Relaxed crystal structures

AgFe3O6 (C2/m), relaxed in r2SCAN+U:
{"group": "C2/m", "cell": {"a": 5.224, "b": 8.845, "c": 5.548, "beta": 102.64}, "sites": [["Ag", "2c", 0, 0, 0.5], ["Fe", "2b", 0, 0.5, 0], ["Fe", "4g", 0, 0.168, 0], ["O", "4i", 0.1965, 0, 0.2041], ["O", "8j", 0.2029, 0.3467, 0.1784]]}

AgFe3O6 (P-31m), relaxed in r2SCAN+U:
{"group": "P-31m", "cell": {"a": 5.109, "c": 5.38}, "sites": [["Ag", "1b", 0, 0, 0.5], ["Fe", "1a", 0, 0, 0], ["Fe", "2c", "1/3", "2/3", 0], ["O", "6k", 0.3367, 0, 0.1917]]}

Fe3O5 (P-1), relaxed in r2SCAN+U:
{"group": "P-1", "cell": {"a": 5.65, "b": 5.004, "c": 7.01, "alpha": 89.49, "beta": 70.53, "gamma": 63.34}, "sites": [["Fe", "1a", 0, 0, 0], ["Fe", "1b", 0, 0, 0.5], ["Fe", "2i", 0.7289, 0.6316, 0.2301], ["Fe", "2i", 0.2665, 0.3588, 0.2749], ["O", "2i", 0.1577, 0.2434, 0.052], ["O", "2i", 0.3631, 0.673, 0.8522], ["O", "2i", 0.0036, 0.8032, 0.2403], ["O", "2i", 0.8307, 0.428, 0.4521], ["O", "2i", 0.6265, 0.0336, 0.6541]]}

AgFe3O6 (P63/mcm), relaxed in r2SCAN+U:
{"group": "P6_3/mcm", "cell": {"a": 5.101, "c": 11.725}, "sites": [["Ag", "2a", 0, 0, 0.25], ["Fe", "2b", 0, 0, 0], ["Fe", "4d", "1/3", "2/3", 0], ["O", "12k", 0.3094, 0, 0.0853]]}

Ag3Fe4O8 (C2/m), relaxed in r2SCAN+U:
{"group": "C2/m", "cell": {"a": 10.4, "b": 6.051, "c": 7.217, "beta": 120.66}, "sites": [["Fe", "2a", 0, 0, 0], ["Fe", "2b", 0, 0.5, 0], ["Fe", "4e", 0.25, 0.25, 0], ["Ag", "2d", 0, 0.5, 0.5], ["Ag", "4f", 0.25, 0.25, 0.5], ["O", "4i", 0.8991, 0, 0.1516], ["O", "4i", 0.8924, 0.5, 0.1651], ["O", "8j", 0.1424, 0.2521, 0.1672]]}

AgFe3O6 (R3), relaxed in r2SCAN+U:
{"group": "R3", "cell": {"a": 5.134, "c": 14.056}, "sites": [["Ag", "3a", 0, 0, 0.145], ["Fe", "3a", 0, 0, 0.3506], ["Fe", "3a", 0, 0, 0.6447], ["Fe", "3a", 0, 0, 0.8515], ["O", "9b", 0.3202, 0.0038, 0.2515], ["O", "9b", 0.7224, 0.0278, 0.7455]]}
